Relaxed structures from a DFT study of GaMe3 adsorbed on amorphous SiO2 with 2.1 OSiMe3 and 2.1 OH per nm²

They can include metastable forms and reference structures, such as a clean host or a free molecule. Learned potentials proposed many of the starting structures, and made any amorphous part.

A slab (C12GaH45O60Si32), relaxed in r2SCAN+rVV10 with the first 34 atoms held:
150
Lattice="12.0481 0 0 -0.1842 12.0409 0 0 0 35" pbc="T T F"
H 6.495 8.504 5
H 1.397 2.37 5.221
H 5.891 4.253 5.189
H 11.44 11.547 5.236
O 0.269 11.591 5.618
O 0.771 2.226 5.933
O 8.161 3.645 6.092
H 10.633 4.226 6.212
Si 6.606 3.958 6.436
Si 6.571 8.685 6.449
Si 0.771 0.764 6.654
O 7.192 10.182 6.744
H 2.94 4.14 6.884
Si 9.444 3.98 7.027
O 5.941 2.668 7.147
O 7.549 7.546 7.092
O 5.076 8.57 7.086
O 2.237 0.405 7.21
O 6.488 5.182 7.481
O 9.145 0.083 7.704
O 11.695 0.874 7.784
O 9.067 5.368 7.81
O 3.884 10.753 7.875
O 9.703 2.679 7.951
Si 7.654 6.183 7.968
Si 7.948 10.878 8
Si 3.326 0.06 8.346
Si 10.2 1.178 8.301
Si 4.285 9.267 8.312
O 8.806 9.659 8.647
O 2.967 8.441 8.835
O 6.863 11.426 9.101
O 5.329 9.28 9.562
O 2.308 11.819 9.685
Si 3.009 4.298 8.331
O 3.003 5.894 8.458
O 4.473 1.165 8.662
Si 5.365 2.518 8.674
O 4.38 3.749 8.987
O 1.8 3.603 9.161
O 7.319 6.435 9.533
Si 2.847 7.02 9.575
O 6.518 2.631 9.834
O 10.317 1.078 9.905
Si 9.206 9.47 10.21
O 1.408 6.795 10.287
O 11.725 3.237 10.549
O 10.696 9.995 10.457
O 4.141 7.02 10.569
Si 1.291 3.313 10.676
O 8.996 7.965 10.732
Si 7.106 11.474 10.698
O 9.04 3.16 10.789
Si 10.448 2.335 10.932
Si 4.953 8.4 10.906
Si 7.6 2.44 11.035
Si 7.647 7.088 10.969
Si 2.006 0.299 11.133
O 7.904 0.856 11.094
O 8.206 10.376 11.1
O 1.978 1.931 11.219
O 0.308 11.847 11.329
O 6.4 8.007 11.5
O 1.651 4.578 11.654
Si 1.135 6.126 11.748
O 5.848 11.221 11.68
O 3.93 9.244 11.826
Si 11.443 10.598 11.755
O 7.903 6.03 12.155
O 0.327 9.375 12.246
O 11.657 6.197 12.302
O 2.734 11.618 12.27
O 10.717 1.802 12.423
O 7.17 2.782 12.57
O 1.923 7.155 12.746
O 10.372 11.199 12.84
Si 3.346 10.265 12.937
Si 1.147 8.48 13.324
Si 5.95 11.198 13.322
Si 10.337 0.659 13.496
H 8.018 10.349 13.466
Si 8.219 6.323 13.735
O 6.246 0.666 13.834
Si 11.204 6.599 13.842
O 9.663 7.056 13.807
O 7.136 10.198 13.832
O 8.782 0.936 13.87
Si 7.398 1.792 13.857
O 2.28 9.482 13.88
O 4.564 10.652 13.908
H 7.071 8.287 14.086
O 0.03 7.906 14.337
O 7.099 7.354 14.366
O 8.334 4.996 14.602
O 11.257 0.775 14.796
H 7.669 4.325 14.813
O 11.505 5.382 14.818
H 4.25 5.932 14.791
H 2.056 3.794 15.107
O 7.191 2.631 15.217
H 5.473 4.725 15.194
H 0.687 2.704 15.357
H 10.607 9.753 15.39
H 1.438 10.884 15.538
C 4.896 5.562 15.594
H 4.455 1.011 15.784
C 1.278 3.498 15.818
H 4.199 8.911 15.859
H 4.216 2.755 15.962
H 2.063 6.633 16.117
H 9.245 10.663 16.062
H 1.889 0.469 16.171
Si 0.221 4.967 16.236
C 10.307 10.434 16.19
Si 11.354 11.976 16.214
Ga 5.995 7.059 16.279
C 1.119 11.596 16.298
H 6.916 11.743 16.327
C 4.667 1.873 16.418
H 4.245 5.163 16.378
H 5.733 9.635 16.362
C 5.066 8.782 16.507
Si 6.495 2.088 16.668
H 1.78 3.09 16.698
C 1.28 6.377 16.835
H 10.189 3.917 17.012
H 0.69 7.276 17.025
C 7.254 0.447 17.111
H 8.228 5.995 17.064
H 10.406 9.889 17.133
H 8.324 0.516 17.305
H 8.213 7.748 17.319
H 1.378 11.17 17.272
H 4.177 1.706 17.382
C 7.614 6.835 17.386
H 10.139 1.556 17.501
C 10.915 4.603 17.455
H 4.713 8.829 17.543
C 11.092 1.045 17.64
H 6.448 4.345 17.667
H 10.382 5.522 17.711
H 11.856 1.812 17.776
H 1.776 6.098 17.769
C 6.882 3.38 17.935
H 6.778 0.058 18.016
H 7.957 3.525 18.057
H 11.286 4.16 18.381
H 7.363 6.685 18.44
H 11.032 0.468 18.567
H 6.473 3.086 18.906

A slab (C12GaH45O60Si32), relaxed in r2SCAN+rVV10 with the first 34 atoms held:
150
Lattice="12.0481 0 0 -0.1842 12.0409 0 0 0 35" pbc="T T F"
H 6.495 8.504 5
H 1.397 2.37 5.221
H 5.891 4.253 5.189
H 11.44 11.547 5.236
O 0.269 11.591 5.618
O 0.771 2.226 5.933
O 8.161 3.645 6.092
H 10.633 4.226 6.212
Si 6.606 3.958 6.436
Si 6.571 8.685 6.449
Si 0.771 0.764 6.654
O 7.192 10.182 6.744
H 2.94 4.14 6.884
Si 9.444 3.98 7.027
O 5.941 2.668 7.147
O 7.549 7.546 7.092
O 5.076 8.57 7.086
O 2.237 0.405 7.21
O 6.488 5.182 7.481
O 9.145 0.083 7.704
O 11.695 0.874 7.784
O 9.067 5.368 7.81
O 3.884 10.753 7.875
O 9.703 2.679 7.951
Si 7.654 6.183 7.968
Si 7.948 10.878 8
Si 3.326 0.06 8.346
Si 10.2 1.178 8.301
Si 4.285 9.267 8.312
O 8.806 9.659 8.647
O 2.967 8.441 8.835
O 6.863 11.426 9.101
O 5.329 9.28 9.562
O 2.308 11.819 9.685
Si 3.008 4.298 8.331
O 3.004 5.894 8.459
O 4.474 1.165 8.662
Si 5.365 2.518 8.673
O 4.38 3.749 8.986
O 1.8 3.604 9.162
O 7.321 6.433 9.534
Si 2.847 7.02 9.576
O 6.518 2.631 9.832
O 10.317 1.078 9.906
Si 9.206 9.47 10.21
O 1.408 6.794 10.288
O 11.725 3.237 10.549
O 10.695 9.996 10.458
O 4.14 7.021 10.571
Si 1.29 3.314 10.677
O 8.996 7.966 10.733
Si 7.105 11.475 10.698
O 9.04 3.16 10.789
Si 10.448 2.335 10.933
Si 4.953 8.4 10.906
Si 7.6 2.442 11.034
Si 7.647 7.088 10.97
Si 2.005 0.299 11.133
O 7.904 0.857 11.094
O 8.205 10.376 11.1
O 1.976 1.931 11.219
O 0.308 11.845 11.33
O 6.4 8.007 11.499
O 1.648 4.578 11.656
Si 1.133 6.127 11.749
O 5.846 11.224 11.679
O 3.932 9.244 11.829
Si 11.441 10.598 11.757
O 7.903 6.032 12.158
O 11.656 6.199 12.304
O 0.32 9.374 12.251
O 2.733 11.618 12.269
O 10.718 1.803 12.425
O 7.169 2.785 12.568
O 1.922 7.156 12.747
O 10.368 11.201 12.839
Si 3.344 10.266 12.938
Si 1.145 8.48 13.327
Si 5.947 11.202 13.321
Si 10.334 0.66 13.498
H 8.013 10.35 13.453
Si 8.216 6.328 13.738
O 6.242 0.671 13.833
Si 11.203 6.6 13.844
O 9.661 7.059 13.811
O 7.135 10.204 13.831
O 8.779 0.94 13.869
Si 7.395 1.796 13.855
O 2.278 9.484 13.88
O 4.562 10.656 13.908
H 7.073 8.296 14.088
O 0.031 7.903 14.342
O 7.097 7.361 14.365
O 8.327 5.003 14.608
O 11.25 0.771 14.801
H 7.665 4.327 14.815
O 11.501 5.38 14.818
H 4.229 5.959 14.77
H 2.042 3.787 15.116
O 7.186 2.637 15.214
H 5.451 4.746 15.158
H 0.669 2.7 15.359
H 10.574 9.753 15.379
C 4.875 5.578 15.568
H 1.417 10.859 15.555
H 4.436 1.032 15.772
C 1.262 3.491 15.824
H 4.205 2.779 15.939
H 4.178 8.92 15.864
H 2.043 6.632 16.142
H 9.218 10.669 16.055
H 1.873 0.443 16.192
Si 0.204 4.96 16.24
C 10.277 10.431 16.183
Si 11.334 11.966 16.218
H 4.223 5.171 16.347
Ga 5.976 7.065 16.271
H 5.718 9.642 16.348
C 1.096 11.573 16.313
H 6.888 11.754 16.335
C 4.65 1.897 16.402
C 5.052 8.791 16.503
Si 6.477 2.104 16.661
H 1.76 3.079 16.704
C 1.256 6.37 16.853
H 10.172 3.9 17.007
H 0.66 7.265 17.042
C 7.224 0.46 17.117
H 8.204 6 17.072
H 10.372 9.879 17.122
H 8.293 0.523 17.321
H 8.182 7.751 17.34
H 1.344 11.145 17.288
H 4.155 1.739 17.365
C 10.892 4.592 17.45
C 7.584 6.836 17.393
H 10.123 1.551 17.495
H 4.712 8.841 17.543
C 11.071 1.033 17.644
H 6.41 4.357 17.663
H 10.354 5.51 17.699
H 11.838 1.796 17.79
H 1.746 6.089 17.789
C 6.861 3.399 17.926
H 6.738 0.078 18.019
H 7.936 3.559 18.036
H 11.262 4.156 18.38
H 7.322 6.678 18.443
H 10.996 0.455 18.568
H 6.467 3.098 18.901

A slab (C12GaH45O60Si32), relaxed in r2SCAN+rVV10 with the first 34 atoms held:
150
Lattice="12.0481 0 0 -0.1842 12.0409 0 0 0 35" pbc="T T F"
H 6.495 8.504 5
H 1.397 2.37 5.221
H 5.891 4.253 5.189
H 11.44 11.547 5.236
O 0.269 11.591 5.618
O 0.771 2.226 5.933
O 8.161 3.645 6.092
H 10.633 4.226 6.212
Si 6.606 3.958 6.436
Si 6.571 8.685 6.449
Si 0.771 0.764 6.654
O 7.192 10.182 6.744
H 2.94 4.14 6.884
Si 9.444 3.98 7.027
O 5.941 2.668 7.147
O 7.549 7.546 7.092
O 5.076 8.57 7.086
O 2.237 0.405 7.21
O 6.488 5.182 7.481
O 9.145 0.083 7.704
O 11.695 0.874 7.784
O 9.067 5.368 7.81
O 3.884 10.753 7.875
O 9.703 2.679 7.951
Si 7.654 6.183 7.968
Si 7.948 10.878 8
Si 3.326 0.06 8.346
Si 10.2 1.178 8.301
Si 4.285 9.267 8.312
O 8.806 9.659 8.647
O 2.967 8.441 8.835
O 6.863 11.426 9.101
O 5.329 9.28 9.562
O 2.308 11.819 9.685
Si 3.015 4.294 8.331
O 3.011 5.891 8.448
O 4.472 1.164 8.66
Si 5.365 2.515 8.667
O 4.388 3.75 8.989
O 1.814 3.589 9.161
O 7.34 6.414 9.551
Si 2.844 7.015 9.566
O 6.539 2.62 9.799
O 10.337 1.086 9.906
Si 9.202 9.471 10.213
O 1.4 6.774 10.265
O 10.691 9.989 10.488
O 11.74 3.25 10.553
O 4.136 7.016 10.563
Si 1.306 3.308 10.678
O 8.993 7.967 10.735
Si 7.1 11.492 10.692
O 9.055 3.17 10.775
Si 10.462 2.346 10.932
Si 4.948 8.395 10.901
Si 7.615 2.444 11.001
Si 7.648 7.089 10.988
Si 2.01 0.28 11.144
O 7.934 0.862 11.082
O 8.184 10.373 11.093
O 1.968 1.914 11.226
O 0.327 11.797 11.375
O 6.394 8.011 11.492
O 1.689 4.574 11.647
Si 1.158 6.121 11.74
O 5.824 11.289 11.658
O 3.937 9.244 11.824
Si 11.406 10.592 11.807
O 7.898 6.109 12.246
O 11.694 6.157 12.33
O 2.76 11.615 12.275
O 10.727 1.827 12.431
O 0.211 9.354 12.396
O 7.137 2.812 12.508
O 1.952 7.186 12.692
O 10.295 11.247 12.817
Si 3.363 10.257 12.944
H 8.024 10.433 13.198
Si 5.949 11.261 13.301
Si 1.157 8.451 13.367
Si 10.295 0.698 13.503
O 7.215 10.324 13.72
O 6.207 0.729 13.827
Si 7.353 1.862 13.831
Si 8.223 6.521 13.806
O 9.733 7.119 13.819
O 8.754 1.048 13.878
Si 11.232 6.537 13.872
O 2.288 9.484 13.882
O 4.598 10.64 13.902
H 4.403 3.703 13.985
H 7.196 8.573 14.007
O 7.221 7.678 14.4
O 0.154 7.752 14.422
H 5.319 5.13 14.5
H 7.777 4.404 14.707
O 11.198 0.751 14.819
O 8.14 5.295 14.815
O 11.39 5.252 14.796
C 4.74 4.275 14.855
O 7.134 2.791 15.122
H 10.802 9.626 15.055
H 3.856 4.677 15.354
H 1.476 11.125 15.542
H 4.293 1.206 15.597
H 0.616 2.606 15.557
H 4.432 7.473 15.63
H 1.881 3.828 15.7
H 9.309 10.328 15.679
C 10.375 10.195 15.88
Si 5.736 3.194 15.998
C 0.983 3.428 16.175
H 5.588 10.524 16.207
Si 11.23 11.82 16.169
Si 11.731 4.746 16.346
H 7.346 10.737 16.361
C 1.012 11.612 16.402
H 1.688 0.534 16.549
C 4.792 1.66 16.454
H 9.763 3.257 16.492
C 4.889 7.327 16.613
H 9.064 7.289 16.713
Ga 6.655 8.198 16.658
C 6.485 10.172 16.717
H 4.889 6.263 16.837
H 10.451 9.57 16.774
H 5.438 0.902 16.903
H 1.241 6.6 16.896
H 1.271 3.022 17.149
C 10.156 4.093 17.075
H 9.399 4.876 17.081
H 4.026 1.922 17.189
H 6.916 4.954 17.254
C 0.324 6.192 17.327
H 4.248 7.831 17.343
H 1.221 10.992 17.277
H 11.634 6.997 17.374
H 9.596 0.853 17.465
C 6.368 4.048 17.514
C 8.307 7.489 17.474
C 10.651 0.625 17.636
H 6.362 10.407 17.782
H 11.162 1.557 17.88
H 8.157 6.573 18.048
H 7.045 3.386 18.061
H 10.301 3.752 18.103
H 8.717 8.245 18.15
H 5.551 4.325 18.184
H 0.543 5.886 18.353
H 10.527 12.011 18.51

A slab (C12GaH45O60Si32), relaxed in r2SCAN+rVV10 with the first 34 atoms held:
150
Lattice="12.0481 0 0 -0.1842 12.0409 0 0 0 35" pbc="T T F"
H 6.495 8.504 5
H 1.397 2.37 5.221
H 5.891 4.253 5.189
H 11.44 11.547 5.236
O 0.269 11.591 5.618
O 0.771 2.226 5.933
O 8.161 3.645 6.092
H 10.633 4.226 6.212
Si 6.606 3.958 6.436
Si 6.571 8.685 6.449
Si 0.771 0.764 6.654
O 7.192 10.182 6.744
H 2.94 4.14 6.884
Si 9.444 3.98 7.027
O 5.941 2.668 7.147
O 7.549 7.546 7.092
O 5.076 8.57 7.086
O 2.237 0.405 7.21
O 6.488 5.182 7.481
O 9.145 0.083 7.704
O 11.695 0.874 7.784
O 9.067 5.368 7.81
O 3.884 10.753 7.875
O 9.703 2.679 7.951
Si 7.654 6.183 7.968
Si 7.948 10.878 8
Si 3.326 0.06 8.346
Si 10.2 1.178 8.301
Si 4.285 9.267 8.312
O 8.806 9.659 8.647
O 2.967 8.441 8.835
O 6.863 11.426 9.101
O 5.329 9.28 9.562
O 2.308 11.819 9.685
Si 3.01 4.296 8.331
O 3.014 5.892 8.453
O 4.476 1.163 8.663
Si 5.368 2.517 8.676
O 4.38 3.746 8.988
O 1.799 3.603 9.161
O 7.323 6.435 9.534
Si 2.853 7.017 9.57
O 6.519 2.633 9.839
O 10.32 1.079 9.906
Si 9.207 9.47 10.207
O 1.414 6.785 10.278
O 10.699 9.996 10.442
O 11.728 3.236 10.562
O 4.144 7.019 10.567
Si 1.295 3.311 10.677
O 8.998 7.967 10.735
Si 7.104 11.476 10.699
O 9.042 3.157 10.799
Si 10.45 2.331 10.94
Si 4.956 8.399 10.906
Si 7.6 2.442 11.044
Si 7.65 7.088 10.97
Si 2.01 0.295 11.136
O 7.902 0.857 11.098
O 8.205 10.376 11.098
O 1.976 1.927 11.219
O 0.318 11.829 11.345
O 6.402 8.005 11.501
O 1.668 4.574 11.653
Si 1.152 6.122 11.742
O 5.847 11.224 11.681
O 3.936 9.241 11.831
Si 11.438 10.586 11.751
O 7.913 6.033 12.156
O 11.675 6.186 12.295
O 0.292 9.348 12.256
O 2.752 11.624 12.265
O 10.717 1.789 12.431
O 7.174 2.787 12.582
O 1.939 7.162 12.73
O 10.35 11.185 12.818
Si 3.35 10.268 12.936
Si 1.148 8.472 13.32
Si 5.946 11.209 13.324
H 8.005 10.343 13.412
Si 10.321 0.637 13.489
Si 8.241 6.323 13.733
O 6.224 0.683 13.829
H 4.548 5.93 13.78
Si 11.227 6.574 13.838
O 9.69 7.043 13.807
O 7.141 10.215 13.828
O 8.769 0.924 13.864
Si 7.392 1.793 13.868
O 2.262 9.501 13.865
O 4.565 10.651 13.914
H 7.112 8.302 14.126
O 0.062 7.868 14.349
O 7.14 7.362 14.381
H 5.398 4.553 14.493
O 8.352 4.989 14.593
C 4.795 5.434 14.725
O 11.231 0.712 14.801
H 7.669 4.343 14.819
O 11.521 5.34 14.796
H 1.97 3.605 15.126
H 3.852 5.076 15.146
O 7.213 2.614 15.245
H 10.684 9.634 15.264
H 0.551 2.6 15.421
H 3.832 8.657 15.591
H 1.452 10.956 15.583
H 4.266 2.014 15.818
C 1.184 3.379 15.851
Ga 5.64 6.771 15.916
H 9.251 10.458 15.889
H 2.087 6.509 16.075
C 10.315 10.276 16.065
Si 0.197 4.905 16.227
Si 11.276 11.868 16.2
C 4.654 8.44 16.271
H 5.328 9.3 16.279
H 1.783 0.473 16.401
C 1.049 11.57 16.389
H 5.871 11.683 16.373
H 7.618 11.941 16.41
Si 6.567 2.054 16.711
C 4.747 2.419 16.712
H 1.668 2.979 16.745
H 4.545 3.49 16.75
C 1.319 6.27 16.816
C 6.853 0.214 16.85
H 10.142 3.899 16.994
H 7.791 5.778 17.037
H 0.771 7.189 17.031
H 10.393 9.709 16.997
C 6.977 6.44 17.331
H 4.237 8.357 17.281
H 1.258 11.05 17.328
C 10.857 4.605 17.424
H 9.75 1.063 17.472
C 10.809 0.843 17.613
H 4.277 1.952 17.583
H 10.314 5.533 17.621
H 7.411 7.408 17.599
H 11.341 1.791 17.704
H 1.834 5.964 17.731
H 6.692 11.966 17.904
H 7.319 4.005 18.042
C 7.427 2.924 18.101
H 8.492 2.694 18.151
H 6.51 6.038 18.235
H 11.2 4.209 18.382
H 10.913 0.304 18.558
H 6.976 2.594 19.042

A slab (C9H36O60Si32), relaxed in r2SCAN+rVV10 with the first 34 atoms held:
137
Lattice="12.0481 0 0 -0.1842 12.0409 0 0 0 31" pbc="T T F"
H 6.495 8.504 5
H 1.397 2.37 5.221
H 5.891 4.253 5.189
H 11.44 11.547 5.236
O 0.269 11.591 5.618
O 0.771 2.226 5.933
O 8.161 3.645 6.092
H 10.633 4.226 6.212
Si 6.606 3.958 6.436
Si 6.571 8.685 6.449
Si 0.771 0.764 6.654
O 7.192 10.182 6.744
H 2.94 4.14 6.884
Si 9.444 3.98 7.027
O 5.941 2.668 7.147
O 7.549 7.546 7.092
O 5.076 8.57 7.086
O 2.237 0.405 7.21
O 6.488 5.182 7.481
O 9.145 0.083 7.704
O 11.695 0.874 7.784
O 9.067 5.368 7.81
O 3.884 10.753 7.875
O 9.703 2.679 7.951
Si 7.654 6.183 7.968
Si 7.948 10.878 8
Si 3.326 0.06 8.346
Si 10.2 1.178 8.301
Si 4.285 9.267 8.312
O 8.806 9.659 8.647
O 2.967 8.441 8.835
O 6.863 11.426 9.101
O 5.329 9.28 9.562
O 2.308 11.819 9.685
Si 3.014 4.295 8.331
O 3.018 5.892 8.451
O 4.473 1.162 8.661
Si 5.366 2.514 8.669
O 4.384 3.745 8.989
O 1.805 3.6 9.161
O 7.322 6.434 9.531
Si 2.854 7.017 9.568
O 6.53 2.616 9.813
O 10.33 1.088 9.907
Si 9.205 9.471 10.21
O 1.411 6.781 10.269
O 10.688 10.014 10.469
O 11.733 3.248 10.559
O 4.143 7.019 10.568
Si 1.301 3.313 10.678
O 9.008 7.963 10.722
Si 7.102 11.474 10.7
O 9.039 3.16 10.796
Si 10.453 2.345 10.936
Si 4.964 8.393 10.907
Si 7.601 2.432 11.021
Si 7.664 7.08 10.968
Si 2.012 0.291 11.14
O 7.923 0.85 11.09
O 8.188 10.36 11.102
O 1.978 1.925 11.222
O 0.321 11.829 11.364
O 6.41 7.994 11.496
O 1.68 4.578 11.651
Si 1.155 6.126 11.738
O 5.846 11.246 11.691
O 3.951 9.239 11.838
Si 11.415 10.61 11.782
O 7.952 6.02 12.137
O 11.686 6.174 12.308
O 0.249 9.369 12.321
O 2.759 11.616 12.268
O 10.723 1.82 12.433
O 7.113 2.775 12.534
O 1.938 7.182 12.711
O 10.32 11.237 12.829
Si 3.358 10.26 12.944
Si 1.143 8.474 13.338
H 7.985 10.273 13.345
Si 5.952 11.205 13.335
Si 10.298 0.691 13.502
Si 8.262 6.314 13.726
Si 11.23 6.563 13.847
O 9.706 7.065 13.804
O 7.15 10.222 13.829
O 6.227 0.671 13.867
O 8.758 1.029 13.892
Si 7.345 1.827 13.852
O 2.271 9.495 13.877
O 4.572 10.639 13.928
H 7.033 8.172 14.158
O 7.122 7.24 14.398
O 0.092 7.833 14.381
O 8.461 4.953 14.538
H 7.786 4.283 14.716
O 11.204 0.758 14.82
O 11.509 5.313 14.795
H 4.043 1.917 15.235
O 7.105 2.736 15.157
H 10.536 9.679 15.213
H 4.944 4.915 15.275
H 0.645 2.675 15.624
H 1.329 10.931 15.662
H 1.969 3.838 15.757
H 9.108 10.538 15.805
C 10.161 10.321 16.012
C 4.552 1.789 16.192
C 1.046 3.491 16.23
C 5.407 4.724 16.247
Si 11.155 11.884 16.212
H 4.856 0.744 16.268
Si 5.98 2.964 16.39
Si 11.872 4.887 16.354
H 6.222 5.442 16.363
H 1.668 0.428 16.512
C 0.912 11.539 16.467
H 9.802 3.581 16.631
H 1.515 6.66 16.75
H 10.193 9.739 16.938
H 3.823 1.987 16.983
H 4.659 4.942 17.015
H 1.308 3.091 17.214
C 10.285 4.39 17.182
H 9.59 5.233 17.197
C 0.588 6.342 17.233
H -0.087 7.201 17.248
H 9.623 1.151 17.425
H 1.076 10.999 17.404
C 10.65 0.838 17.624
H 11.24 1.736 17.809
C 6.873 2.654 17.989
H 7.196 1.613 18.067
H 7.755 3.29 18.082
H 10.446 4.059 18.211
H 0.822 6.082 18.27
H 10.646 0.243 18.541
H 6.218 2.86 18.84
